Relaxed structures: P63mc AlN(11-20) on Fm-3m Mg2Sn(111)

3 cells of AlN(11-20) on 4 of Mg2Sn(111), with [0001] along [10-1]; the film is strained by +2.4% and −4.2% in the plane and +0.7% along its normal. The learned potential PET-MAD placed the film on the substrate, for up to three pairs of terminations. DFT then relaxed up to 6 Å on each side of the interface, with the rest of the substrate held and the rest of the film rigid, and the same atoms of each slab alone.

The interface (72 Al, 48 Mg, 72 N and 24 Sn atoms), relaxed in r2SCAN+rVV10:
216
Lattice="4.7641 0 0 0 16.5033 0 0 0 53.76" pbc="T T F"
Mg 0.002 -0.001 6.739
Mg 2.384 4.125 6.739
Mg 0.002 8.251 6.739
Mg 2.384 12.377 6.739
Sn 2.382 1.374 7.39
Sn 0 5.5 7.39
Sn 2.382 9.625 7.39
Sn 0 13.751 7.39
Mg 0.003 2.749 8.478
Mg 2.385 6.875 8.478
Mg 0.003 11 8.478
Mg 2.385 15.126 8.478
Mg 2.385 1.374 10.362
Mg 0.003 5.5 10.362
Mg 2.385 9.626 10.362
Mg 0.003 13.751 10.362
Sn 0 2.75 11.368
Sn 2.382 6.876 11.368
Sn 0 11.002 11.368
Sn 2.382 15.128 11.368
Mg 0 0 12.34
Mg 2.382 4.126 12.34
Mg 0 8.252 12.34
Mg 2.382 12.377 12.34
Mg 0 2.75 14.285
Mg 2.382 6.876 14.285
Mg 0 11.002 14.285
Mg 2.382 15.128 14.285
Sn 0 0 15.258
Sn 2.382 4.126 15.258
Sn 0 8.252 15.258
Sn 2.382 12.377 15.258
Mg 2.382 1.375 16.23
Mg 0 5.501 16.23
Mg 2.382 9.627 16.23
Mg 0 13.753 16.23
Mg 0 0 18.175
Mg 2.382 4.126 18.175
Mg 0 8.252 18.175
Mg 2.382 12.377 18.175
Sn 2.382 1.375 19.148
Sn 0 5.501 19.148
Sn 2.382 9.627 19.148
Sn 0 13.753 19.148
Mg 0 2.75 20.12
Mg 2.382 6.876 20.12
Mg 0 11.002 20.12
Mg 2.382 15.128 20.12
Mg 2.382 1.375 22.065
Mg 0 5.501 22.065
Mg 2.382 9.627 22.065
Mg 0 13.753 22.065
Sn 0 2.75 23.037
Sn 2.382 6.876 23.037
Sn 0 11.002 23.037
Sn 2.382 15.128 23.037
Mg 2.465 4.168 23.968
Mg 0.027 8.222 24.028
Mg 2.304 12.413 23.986
Mg 4.73 0.004 24.119
Mg 2.314 6.92 25.92
Mg 4.383 10.893 25.932
Mg 0.396 2.645 26.006
Mg 2.362 15.229 25.986
Sn 2.936 4.245 26.842
Sn 1.88 12.448 26.856
Sn 4.618 8.11 26.977
Sn 0.138 16.425 27.234
Mg 1.863 9.817 27.774
Mg 4.193 13.474 27.808
Mg 2.911 1.61 28.058
Mg 0.626 5.261 28.086
Al 3.102 4.21 29.845
N 1.552 9.756 29.849
N 3.659 2.432 29.859
N 1.252 4.296 29.864
Al 0.878 8.007 29.928
N 4.038 13.527 29.856
Al 3.431 15.291 29.932
Al 0.71 2.542 29.992
N 3.847 7.932 30.017
Al 1.115 13.581 29.964
N 1.635 15.295 29.97
Al 3.336 9.613 30.137
Al 3.269 1.531 31.436
N 1.396 1.562 31.422
Al 0.842 5.208 31.429
N 3.728 5.166 31.383
N 1.414 7.001 31.428
Al 1.022 10.724 31.38
N 3.915 10.744 31.443
N 1.563 12.521 31.415
Al 3.44 12.57 31.366
Al 0.996 16.218 31.415
Al 3.284 6.992 31.455
N 3.891 16.261 31.452
Al 0.901 2.465 33.01
N 3.79 2.463 32.993
N 1.392 4.285 32.989
Al 3.269 4.276 32.985
Al 0.933 7.959 32.99
N 3.82 7.954 33.019
N 1.476 9.784 32.97
Al 3.356 9.785 33.017
Al 1.004 13.474 32.981
N 3.886 13.472 32.97
N 1.484 15.299 33.006
Al 3.361 15.295 32.988
N 3.809 5.211 34.539
Al 0.968 10.717 34.541
N 1.475 12.537 34.544
Al 3.355 12.549 34.536
N 1.441 1.534 34.55
Al 3.319 1.533 34.557
Al 0.924 5.213 34.554
N 1.44 7.03 34.551
Al 3.316 7.034 34.565
N 3.852 10.723 34.554
Al 0.952 16.213 34.554
N 3.84 16.222 34.556
Al 0.948 2.463 36.11
N 3.833 2.466 36.11
N 1.45 4.285 36.111
Al 3.329 4.288 36.11
Al 0.948 7.964 36.11
N 3.833 7.967 36.11
N 1.45 9.786 36.111
Al 3.329 9.789 36.11
Al 0.948 13.465 36.11
N 3.833 13.468 36.11
N 1.45 15.287 36.111
Al 3.329 15.29 36.11
N 1.45 1.534 37.672
Al 3.329 1.538 37.672
Al 0.948 5.213 37.672
N 3.833 5.217 37.672
N 1.45 7.035 37.672
Al 3.329 7.039 37.672
Al 0.948 10.714 37.672
N 3.833 10.718 37.672
N 1.45 12.536 37.672
Al 3.329 12.54 37.672
Al 0.948 16.215 37.672
N 3.833 16.219 37.672
Al 0.948 2.463 39.233
N 3.833 2.466 39.233
N 1.45 4.285 39.233
Al 3.329 4.288 39.233
Al 0.948 7.964 39.233
N 3.833 7.967 39.233
N 1.45 9.786 39.233
Al 3.329 9.789 39.233
Al 0.948 13.465 39.233
N 3.833 13.468 39.233
N 1.45 15.287 39.233
Al 3.329 15.29 39.233
N 1.45 1.534 40.795
Al 3.329 1.538 40.794
Al 0.948 5.213 40.794
N 3.833 5.217 40.794
N 1.45 7.035 40.795
Al 3.329 7.039 40.794
Al 0.948 10.714 40.794
N 3.833 10.718 40.794
N 1.45 12.536 40.795
Al 3.329 12.54 40.794
Al 0.948 16.215 40.794
N 3.833 16.219 40.794
Al 0.948 2.464 42.35
N 3.834 2.468 42.35
N 1.452 4.283 42.351
Al 3.329 4.287 42.35
Al 0.948 7.965 42.35
N 3.834 7.969 42.35
N 1.452 9.784 42.351
Al 3.329 9.788 42.35
Al 0.948 13.466 42.35
N 3.834 13.47 42.35
N 1.452 15.285 42.351
Al 3.329 15.289 42.35
N 1.449 1.542 43.915
Al 3.33 1.533 43.893
Al 0.948 5.218 43.894
N 3.83 5.209 43.915
N 1.449 7.043 43.915
Al 3.33 7.034 43.893
Al 0.948 10.719 43.894
N 3.83 10.71 43.915
N 1.449 12.544 43.915
Al 3.33 12.536 43.893
Al 0.948 16.22 43.894
N 3.83 16.211 43.915
Al 0.954 2.474 45.511
N 3.842 2.466 45.473
N 1.458 4.286 45.474
Al 3.335 4.277 45.512
Al 0.954 7.975 45.511
N 3.842 7.967 45.473
N 1.458 9.787 45.474
Al 3.335 9.778 45.512
Al 0.954 13.476 45.511
N 3.842 13.468 45.473
N 1.458 15.289 45.474
Al 3.335 15.279 45.512
Al 3.247 1.381 46.844
Al 0.865 5.37 46.847
Al 3.247 6.882 46.844
Al 0.865 10.871 46.847
Al 3.247 12.383 46.844
Al 0.865 16.372 46.847
N 1.481 1.546 47.019
N 3.864 5.205 47.018
N 1.481 7.047 47.019
N 3.864 10.706 47.018
N 1.481 12.548 47.019
N 3.864 16.207 47.018

The strained slab of P63mc AlN(11-20) alone (72 Al and 72 N atoms), relaxed in r2SCAN+rVV10:
144
Lattice="4.7641 0 0 0 16.5033 0 0 0 30.24" pbc="T T F"
N 3.887 2.491 6.545
N 1.505 4.332 6.544
N 3.887 7.992 6.544
N 1.505 9.833 6.544
N 3.887 13.493 6.544
N 1.505 15.334 6.544
Al 0.891 2.65 6.714
Al 3.273 4.173 6.714
Al 0.892 8.151 6.714
Al 3.274 9.674 6.714
Al 0.892 13.652 6.714
Al 3.274 15.175 6.715
N 1.486 1.57 8.097
Al 3.361 1.563 8.055
Al 0.979 5.26 8.055
N 3.868 5.253 8.097
N 1.486 7.071 8.097
Al 3.361 7.064 8.055
Al 0.979 10.76 8.055
N 3.868 10.754 8.097
N 1.486 12.572 8.097
Al 3.361 12.565 8.055
Al 0.979 16.262 8.055
N 3.868 16.255 8.097
Al 0.973 2.502 9.671
N 3.857 2.495 9.655
N 1.474 4.328 9.655
Al 3.354 4.32 9.67
Al 0.972 8.004 9.67
N 3.856 7.996 9.655
N 1.475 9.829 9.654
Al 3.355 9.821 9.671
Al 0.973 13.505 9.671
N 3.857 13.497 9.654
N 1.475 15.33 9.655
Al 3.355 15.322 9.67
N 1.477 1.569 11.221
Al 3.355 1.573 11.216
Al 0.973 5.25 11.216
N 3.859 5.254 11.221
N 1.477 7.07 11.221
Al 3.355 7.074 11.216
Al 0.973 10.75 11.216
N 3.86 10.755 11.221
N 1.478 12.571 11.221
Al 3.355 12.576 11.216
Al 0.973 16.252 11.216
N 3.859 16.256 11.221
Al 0.973 2.499 12.778
N 3.859 2.502 12.778
N 1.476 4.321 12.778
Al 3.354 4.324 12.778
Al 0.973 8 12.778
N 3.859 8.003 12.778
N 1.476 9.822 12.778
Al 3.354 9.825 12.778
Al 0.973 13.501 12.778
N 3.859 13.504 12.778
N 1.476 15.323 12.778
Al 3.354 15.326 12.778
N 1.476 1.57 14.34
Al 3.354 1.574 14.339
Al 0.973 5.249 14.339
N 3.859 5.253 14.339
N 1.476 7.071 14.34
Al 3.354 7.075 14.339
Al 0.973 10.751 14.339
N 3.859 10.754 14.339
N 1.476 12.572 14.34
Al 3.354 12.576 14.339
Al 0.973 16.252 14.339
N 3.859 16.255 14.339
Al 0.973 2.499 15.901
N 3.859 2.502 15.901
N 1.476 4.321 15.901
Al 3.354 4.324 15.901
Al 0.973 8 15.901
N 3.859 8.003 15.901
N 1.476 9.822 15.901
Al 3.354 9.825 15.901
Al 0.973 13.501 15.901
N 3.859 13.504 15.901
N 1.476 15.323 15.901
Al 3.354 15.326 15.901
N 1.476 1.57 17.462
Al 3.354 1.574 17.462
Al 0.973 5.249 17.462
N 3.859 5.253 17.462
N 1.476 7.071 17.462
Al 3.354 7.075 17.462
Al 0.973 10.751 17.462
N 3.859 10.754 17.462
N 1.476 12.572 17.462
Al 3.354 12.576 17.462
Al 0.973 16.252 17.462
N 3.859 16.255 17.462
Al 0.973 2.5 19.018
N 3.86 2.504 19.018
N 1.477 4.319 19.019
Al 3.355 4.323 19.018
Al 0.973 8.001 19.018
N 3.86 8.005 19.018
N 1.477 9.82 19.019
Al 3.355 9.824 19.018
Al 0.973 13.502 19.018
N 3.86 13.506 19.018
N 1.477 15.321 19.019
Al 3.355 15.325 19.018
N 1.474 1.578 20.583
Al 3.356 1.569 20.561
N 3.856 5.245 20.583
Al 0.973 5.254 20.561
N 1.474 7.079 20.583
Al 3.356 7.071 20.561
N 3.856 10.746 20.583
Al 0.973 10.755 20.561
N 1.474 12.58 20.583
Al 3.356 12.572 20.561
N 3.856 16.247 20.583
Al 0.973 16.256 20.561
N 3.868 2.502 22.14
N 1.484 4.322 22.141
N 3.868 8.003 22.14
N 1.484 9.824 22.141
N 3.868 13.504 22.14
N 1.484 15.325 22.141
Al 0.98 2.51 22.178
Al 3.36 4.313 22.179
Al 0.98 8.011 22.178
Al 3.36 9.815 22.179
Al 0.98 13.512 22.178
Al 3.36 15.316 22.179
Al 3.272 1.417 23.512
Al 0.89 5.406 23.515
Al 3.272 6.918 23.512
Al 0.89 10.907 23.515
Al 3.272 12.419 23.512
Al 0.89 16.409 23.515
N 1.507 1.582 23.687
N 3.889 5.241 23.686
N 1.507 7.083 23.687
N 3.889 10.742 23.686
N 1.507 12.584 23.687
N 3.889 16.243 23.686
